Relaxed structures: amorphous Hf85Si10Al5 oxide

A learned potential made each cell by melting and quenching, and DFT then relaxed it at 0 K.

A cell of the glass, with its volume free (Al2Hf29O67Si3), relaxed in r2SCAN+rVV10:
101
Lattice="10.6288 0 0 0 10.6288 0 0 0 10.6288" pbc="T T T"
Hf 9.636 3.289 0.019
O 8.222 4.878 0.085
O 5.587 8.118 0.102
O 9.295 0.963 0.192
Si 6.627 6.877 0.246
Hf 8.649 9.594 0.199
O 0.715 2.196 0.428
O 10.146 8.371 0.507
O 3.403 3.539 0.66
O 0.278 4.843 0.7
O 6.982 2.426 0.798
O 1.679 7.488 1.319
Hf 4.724 9.543 1.337
Hf 7.217 4.199 1.703
O 6.873 6.442 1.801
Hf 1.7 1.25 1.921
O 9.133 3.323 2.004
O 9.549 6.502 2.028
O 7.971 9.304 2.02
O 3.043 10.402 2.015
Si 3.742 3.743 2.198
Hf 0.924 5.848 2.271
O 5.312 3.974 2.538
O 0.589 10.241 2.532
O 3.996 8.161 2.729
O 2.644 4.837 2.789
O 3.104 2.422 2.945
Hf 2.054 8.739 2.968
O 5.756 9.921 3.023
Hf 8.317 7.622 3.175
O 0.695 2.022 3.6
O 7.66 4.37 3.645
O 0.992 7.22 3.808
O 8.841 1.277 4.045
O 0.24 4.735 3.972
Hf 9.407 3.246 4.069
Al 5.031 8.585 4.167
Hf 7.299 10.6 4.169
O 9.09 9.369 4.329
Hf 10.555 0.11 4.415
O 5.959 1.636 4.412
O 6.695 7.914 4.518
Hf 2.056 3.589 4.552
Hf 6.108 3.632 4.737
O 4.118 4.212 4.784
O 1.774 9.654 4.763
O 9.073 6.724 4.855
Al 0.246 6.309 5.182
O 3.925 7.539 5.151
O 4.478 9.872 5.338
O 2.021 5.357 5.72
O 2.916 2.244 5.77
O 8.224 3.387 5.778
O 6.12 5.396 5.905
O 0.237 2.878 5.972
Hf 4.03 5.789 6.025
Hf 4.743 1.118 6.123
O 6.889 10.484 6.099
Hf 7.627 6.776 6.335
O 0.788 7.673 6.385
Hf 2.852 8.905 6.396
O 0.142 0.14 6.489
O 5.678 2.915 6.649
O 10.318 5.393 6.651
O 2.977 0.274 7.062
Hf 1.552 1.845 7.251
O 8.421 8.484 7.258
Hf 9.436 3.705 7.375
O 3.006 7.039 7.439
Hf 10.37 9.04 7.435
O 6.08 7.397 7.61
O 8.012 5.344 7.691
Hf 6.492 9.439 7.743
Hf 1.286 5.845 7.837
O 1.851 3.885 7.924
O 4.433 5.089 7.944
Hf 6.326 4.272 8.005
O 5.341 0.66 8.053
O 4.439 9.011 8.073
O 1.778 9.237 8.26
O 10.555 1.937 8.681
O 7.877 2.857 8.717
O 2.793 1.87 8.953
O 0.198 7.256 8.975
O 10.163 4.665 9.091
Hf 4.327 7.118 9.077
Hf 3.505 10.573 9.093
O 10.178 10.004 9.232
O 5.264 3.117 9.328
Hf 3.347 3.848 9.348
O 7.285 10.234 9.426
O 2.697 5.885 9.621
Hf 6.487 1.583 9.744
O 5.827 5.8 9.931
Si 0.109 0.869 9.958
O 7.976 7.533 10.217
Hf 1.287 8.589 10.194
O 3.327 8.788 10.324
O 1.504 0.055 10.494
Hf 9.653 6.317 10.474
O 4.883 0.435 10.606

A cell of the glass, with its volume free (Al2Hf28O65Si3), relaxed in r2SCAN+rVV10:
98
Lattice="10.4955 0 0 0 10.4955 0 0 0 10.4955" pbc="T T T"
O 1.094 3.911 0.342
O 6.287 3.611 0.387
Hf 9.076 7.495 0.426
O 8.111 9.27 0.386
O 4.872 0.087 0.562
O 0.212 8.972 0.848
O 8.922 3.755 0.985
O 0.095 6.114 1.034
O 4.975 7.507 1.028
O 7.641 6.156 1.078
Hf 9.527 0.148 1.212
O 7.74 1.219 1.154
O 0.273 1.784 1.22
Hf 2.369 2.212 1.156
O 3.808 3.734 1.29
Hf 7.28 3.365 2.199
O 2.635 6.108 2.158
O 2.603 8.922 2.174
Hf 10.462 4.343 2.341
Hf 1.224 7.517 2.252
Hf 6.251 6.867 2.438
Hf 4.186 9.927 2.36
O 9.436 7.784 2.491
O 3.275 1.178 2.653
O 5.838 4.806 2.74
O 1.89 3.526 2.936
O 6.061 8.932 2.945
Hf 3.739 4.903 3.125
O 9.628 10.377 3.149
O 8.554 4.605 3.358
O 0.522 5.798 3.593
O 7.416 2.168 3.758
O 4.746 6.822 3.794
O 10.225 2.656 3.863
O 5.423 0.434 4.061
O 7.556 7.171 4.136
O 0.921 8.235 4.314
Hf 9.294 8.485 4.28
Al 1.394 2.747 4.448
Si 6.307 9.617 4.405
Hf 8.959 1.263 4.511
O 3.853 3.237 4.786
O 3.451 9.478 4.779
O 7.82 9.92 4.789
O 3.056 5.762 5.033
O 1.897 1.202 5.096
Hf 7.971 5.474 5.082
Hf 3.95 1.106 5.23
Hf 1.2 6.259 5.429
Hf 4.063 7.573 5.534
O 6.035 4.786 5.554
O 10.15 10.164 5.611
O 1.141 3.974 5.7
O 9.621 6.847 5.657
O 5.805 8.865 5.786
Hf 1.62 9.688 5.809
Si 4.899 3.688 5.977
O 5.562 2.198 6.241
O 2.22 7.788 6.424
O 8.667 1.602 6.536
O 9.202 4.513 6.542
O 7.312 6.495 6.897
Si 0.206 4.046 7.026
O 3.533 0.488 7.072
O 4.395 4.289 7.391
O 4.901 7.111 7.388
O 8.798 8.6 7.379
Al 5.805 5.519 7.539
O 0.807 5.562 7.534
Hf 6.765 8.408 7.648
Hf 9.473 10.477 7.597
Hf 7.068 2.159 7.722
Hf 9.295 6.561 7.756
O 0.944 9.839 7.751
O 0.406 2.842 8.049
O 6.9 4.155 8.006
O 7.431 0.038 8.203
O 5.604 1.569 9.046
O 3.291 9.047 8.987
Hf 3.793 0.547 9.098
O 7.923 6.94 9.213
O 10.47 7.494 9.205
O 8.219 2.599 9.281
O 9.603 4.951 9.258
O 5.795 8.884 9.281
O 5.647 5.702 9.4
O 3.173 5.433 9.539
O 9.939 0.548 9.554
O 3.173 2.425 9.662
Hf 4.215 7.336 9.74
Hf 1.374 9.185 9.657
Hf 1.194 5.726 9.806
Hf 10.076 2.702 9.919
Hf 4.487 3.921 9.901
Hf 7.605 4.798 9.894
Hf 6.705 0.126 10.247
O 2.189 0.381 10.442
O 2.159 7.439 10.458

A cell of the glass, with its volume free (Al2Hf28O67Si4), relaxed in r2SCAN+rVV10:
101
Lattice="10.7954 0 0 0 10.7954 0 0 0 10.7954" pbc="T T T"
O 9.983 8.369 0.001
O 0.838 2.103 0.186
O 8.271 6.48 0.224
Hf 8.054 8.844 0.204
O 10.284 4.382 0.411
O 2.687 4.497 0.585
O 5.906 5.91 0.678
Hf 1.108 8.761 0.691
O 0.778 6.677 0.929
O 5.251 9.106 1.218
Si 0.193 0.783 1.274
O 3.454 6.703 1.322
O 8.091 10.577 1.297
Hf 2.724 2.691 1.52
O 7.749 4.205 1.487
Hf 7.654 1.905 1.619
O 9.77 1.844 1.756
Al 1.961 5.712 1.835
Al 10.325 3.581 1.947
O 7.719 8.147 2.125
O 0.094 10.101 2.09
Hf 7.218 6.141 2.168
O 1.541 1.143 2.316
O 6.152 0.83 2.412
O 2.172 8.617 2.373
O 1.234 3.849 2.495
Hf 4.219 8.163 2.663
O 4.045 2.882 2.888
O 5.53 6.635 3.242
Hf 7.381 9.951 3.172
O 3.754 10.373 3.341
O 7.313 2.714 3.447
O 9.809 3.994 3.545
Hf 1.718 10.206 3.507
O 1.608 6.025 3.602
Hf 5.404 2.035 4.036
O 5.773 8.926 3.971
O 7.717 5.802 4.153
O 8.76 0.115 4.307
O 0.344 8.849 4.456
Hf 0.807 4.313 4.608
O 3.381 8.181 4.626
O 8.291 8.473 4.686
O 6.377 0.347 4.904
Hf 8.212 3.868 4.891
Hf 6.538 7.264 5.031
O 5.858 3.589 5.229
Hf 1.668 7.359 5.223
Hf 4.447 10.003 5.253
Si 9.775 8.542 5.379
O 2.206 10.468 5.478
Si 7.893 0.657 5.598
O 4.146 1.261 5.648
O 1.696 2.927 5.827
O 10.315 7.032 5.804
O 8.38 2.15 5.875
O 10.081 4.453 5.936
O 1.843 5.478 6.017
O 5.327 6.232 6.357
O 5.437 8.818 6.562
Hf 2.351 1.204 6.692
O 7.691 4.709 6.71
O 9.884 9.445 6.707
Hf 5.755 4.355 7.021
O 7.692 7.223 6.964
O 7.636 0.035 7.056
O 2.205 7.926 7.071
Hf 9.277 5.837 7.236
Hf 2.092 4.38 7.631
O 3.95 3.581 7.841
Hf 6.023 7.535 7.983
O 1.093 10.75 8.035
O 6.449 2.682 8.157
O 3.54 0.776 8.317
O 1.504 2.6 8.516
O 9.811 7.343 8.54
O 9.566 1.858 8.63
O 0.406 5.028 8.594
Si 2.587 7.571 8.564
Hf 10.381 9.362 8.598
Hf 7.775 1.063 8.73
O 2.893 5.956 8.835
O 5.885 5.639 8.889
O 8.856 4.768 9.111
O 4.066 8.118 9.062
Hf 4.8 2.175 9.215
O 8.691 10.12 9.411
Hf 10.518 3.277 9.475
O 1.345 8.121 9.467
O 5.896 0.488 9.694
Hf 1.918 0.759 9.694
O 6.497 8.564 9.685
Hf 7.183 4.531 10.338
Hf 10.136 6.305 10.285
Hf 4.771 9.698 10.262
O 7.636 2.451 10.475
O 5.16 3.734 10.473
Hf 4.222 5.556 10.539
O 0.306 10.631 10.612
O 2.771 9.908 10.699
O 3.488 1.682 10.751

A cell of the glass, with its volume free (Al2Hf29O67Si3), relaxed in r2SCAN+rVV10:
101
Lattice="10.8396 0 0 0 10.8396 0 0 0 10.8396" pbc="T T T"
Hf 9.577 9.035 0.009
O 1.31 3.983 0.071
O 4.918 8.926 0.079
Si 9.199 1.493 0.447
Hf 7.294 4.677 0.535
O 8.601 7.386 0.458
O 5.868 3.228 0.626
O 9.319 4.945 0.625
O 3.017 2.127 0.734
O 5.297 0.768 0.894
Hf 6.605 7.87 0.856
O 10.498 2.309 0.951
Hf 3.232 8.171 1.008
O 2.854 6.169 1.136
O 0.247 7.809 1.183
O 2.301 9.906 1.366
O 8.105 0.911 1.505
O 10.077 10.144 1.625
Hf 1.385 3.136 1.945
Hf 9.803 6.39 1.945
Hf 3.509 0.555 1.968
O 7.194 6.114 1.961
Hf 6.47 1.988 2.205
O 4.864 7.438 2.188
O 7.489 3.684 2.388
O 6.888 9.204 2.483
O 3.037 4.099 2.61
O 0.346 4.843 2.603
O 1.84 1.243 2.863
O 2.289 7.869 2.933
Hf 0.617 9.103 2.869
O 9.296 8.218 2.993
Hf 3.394 6.061 3.14
Hf 8.607 10.269 3.127
O 4.766 1.942 3.26
O 4.375 10.176 3.526
Hf 6.992 5.13 3.818
O 9.182 5.673 3.794
O 5.003 4.88 3.878
O 7.713 1.264 4.003
Hf 5.617 8.435 3.951
O 10.447 10.711 3.979
O 1.456 3.14 4.229
Hf 3.62 3.216 4.35
O 7.032 7.026 4.542
O 0.213 7.886 4.529
O 1.955 5.804 4.646
O 4.015 7.443 4.732
Hf 0.84 1.23 4.768
Hf 0.195 4.668 4.775
O 1.965 9.847 4.804
O 9.934 2.596 4.882
Hf 9.075 7.413 4.956
O 8.32 9.424 5.003
Al 3.554 10.628 5.014
Si 8.309 2.326 5.146
O 7.496 3.72 5.091
O 2.989 1.444 5.359
Hf 2.06 7.759 5.389
O 5.833 9.199 5.755
O 9.85 5.747 6.102
O 3.817 3.998 6.155
O 8.034 1.837 6.681
O 1.141 4.185 6.657
O 4.054 10.534 6.705
O 0.888 1.081 6.776
Hf 7.591 9.415 6.871
O 0.729 7.405 7.043
O 8.496 7.684 7.054
Si 2.631 4.152 7.241
O 3.009 8.4 7.16
Al 4.767 8.823 7.162
O 5.365 7.221 7.645
O 9.07 10.426 7.608
Hf 2.818 0.881 7.684
Hf 9.885 6.431 7.952
O 3.033 5.496 8.127
O 6.034 9.654 8.207
Hf 10.483 0.616 8.307
O 2.906 2.832 8.279
O 6.231 4.062 8.263
Hf 7.762 2.831 8.4
Hf 1.531 8.457 8.527
O 10.017 2.501 8.609
Hf 5.176 5.638 8.679
O 1.457 10.474 8.726
O 8.808 4.812 8.754
O 10.411 8.321 9.168
O 3.998 0.627 9.322
O 6.442 1.564 9.295
O 0.426 5.646 9.277
Hf 10.297 3.954 10.035
O 2.582 7.617 9.961
Hf 5.88 10.546 9.964
O 4.055 4.486 10.106
O 9.633 0.341 10.199
Hf 4.43 2.498 10.201
Hf 2.321 5.514 10.163
O 6.216 6.181 10.378
O 8.404 2.78 10.509
O 7.514 9.485 10.608

A cell of the glass, with its volume free (Al2Hf29O67Si3), relaxed in r2SCAN+rVV10:
101
Lattice="10.8529 0 0 0 10.8529 0 0 0 10.8529" pbc="T T T"
Hf 10.053 7.689 0.124
Hf 6.411 9.615 0.363
O 7.466 0.443 0.636
O 4.869 1.994 0.58
O 1.964 3.377 0.596
O 7.155 4.046 0.646
Hf 1.696 5.561 0.7
O 8.146 8.451 0.731
Hf 6.843 6.507 0.762
O 1.131 7.466 0.904
Hf 9.384 4.059 0.96
Hf 0.02 0.44 1.231
O 8.851 6.096 1.317
O 9.578 2.044 1.385
O 5.145 5.58 1.381
O 1.781 10.075 1.46
O 4.861 10.075 1.516
Hf 3.422 0.691 1.672
Hf 5.366 3.572 1.733
O 0.308 4.65 2.057
O 6.291 7.865 2.339
Hf 7.97 1.105 2.384
O 1.364 1.461 2.368
O 2.839 5.194 2.398
O 10.136 7.99 2.458
O 9.576 10.507 2.61
O 3.726 2.635 2.684
Hf 1.838 3.352 2.788
Hf 1.396 8.462 2.793
O 3.37 8.111 2.922
Hf 8.29 8.633 3.015
O 6.593 2.496 3.093
O 9.045 4.133 3.108
O 7.03 10.234 3.058
Hf 9.943 6.009 3.29
Hf 4.373 6.329 3.273
Hf 5.169 9.405 3.517
O 3.897 0.143 3.575
O 5.589 4.652 3.692
O 0.952 6.66 3.829
O 8.215 6.904 4.076
O 9.055 1.503 4.187
O 0.797 9.815 4.227
Al 10.09 0.015 4.415
Si 6.278 3.406 4.491
O 0.839 3.609 4.529
O 5.185 7.7 4.658
Hf 9.607 3.28 4.927
O 9.027 9.48 4.927
O 3.308 5.973 5.004
O 7.607 3.879 5.296
O 9.986 5.428 5.286
O 5.261 2.597 5.398
O 5.822 10.362 5.356
Hf 4.26 0.88 5.477
Hf 1.387 5.534 5.573
O 2.347 1.188 5.709
O 10.8 0.747 5.887
O 3.389 9.65 5.877
Hf 7.914 5.974 6.016
O 1.716 7.715 6.212
Hf 3.826 7.678 6.188
Hf 1.446 10.046 6.204
O 2.343 3.879 6.647
Si 9.036 9.141 6.556
O 6.146 6.047 6.758
O 8.364 7.71 6.806
O 10.276 3.299 6.866
Hf 1.099 2.174 6.951
O 10.597 9.029 7.03
O 8.169 10.259 7.321
Hf 6.192 10.171 7.365
O 4.704 0.727 7.479
O 0.81 5.828 7.51
O 5.326 8.429 7.514
O 8.427 4.903 7.732
O 3.722 6.448 7.787
Al 0.66 7.616 7.827
O 1.449 0.371 8.016
Hf 3.292 4.576 8.326
Hf 10.249 4.809 8.598
Hf 5.623 6.707 8.608
O 1.86 8.562 8.704
O 6.502 2.234 8.909
O 0.938 3.35 8.872
O 5.216 4.649 8.954
O 10.212 7.191 9.06
O 3.196 2.563 9.215
Hf 7.246 3.98 9.254
O 5.949 10.378 9.43
Hf 4.877 1.287 9.467
O 7.282 6.046 9.704
O 9.128 3.533 9.837
Hf 1.659 10.158 9.752
O 2.651 5.455 9.91
Si 1.766 2.606 10.052
O 3.356 0.13 10.411
O 0.939 1.262 10.429
O 5.712 7.8 10.416
O 10.714 5.286 10.601
O 10.659 9.676 10.706
